Relaxed crystal structures

MnAlF5 (Cmcm), relaxed in r2SCAN:
{"group": "Cmcm", "cell": {"a": 3.588, "b": 9.877, "c": 9.505}, "sites": [["Mn", "4a", 0, 0, 0], ["Al", "4c", 0, 0.2948, 0.25], ["F", "4c", 0.5, 0.3069, 0.25], ["F", "8f", 0, 0.4275, 0.1152], ["F", "8f", 0, 0.1702, 0.1164]]}

SrAlF5 (P21), relaxed in r2SCAN:
{"group": "P2_1", "cell": {"a": 5.332, "b": 4.735, "c": 6.893, "beta": 103.06}, "sites": [["Sr", "2a", 0.6822, 0.646, 0.3058], ["Al", "2a", 0.1496, 0.2231, 0.1734], ["F", "2a", 0.1044, -0.0811, 0.0051], ["F", "2a", 0.3814, 0.3517, 0.0462], ["F", "2a", 0.1849, 0.5273, 0.329], ["F", "2a", 0.3991, 0.0512, 0.3522], ["F", "2a", 0.913, 0.1031, 0.2998]]}

SrAlF5 (P21/m), relaxed in r2SCAN:
{"group": "P2_1/m", "cell": {"a": 4.993, "b": 5.182, "c": 6.721, "beta": 84.38}, "sites": [["Sr", "2e", 0.274, 0.75, 0.3317], ["Al", "2e", 0.8349, 0.25, 0.1667], ["F", "2a", 0, 0, 0], ["F", "4f", 0.6951, 0.007, 0.3365], ["F", "2e", 0.5704, 0.25, 0.0175], ["F", "2e", 0.1201, 0.25, 0.3133]]}
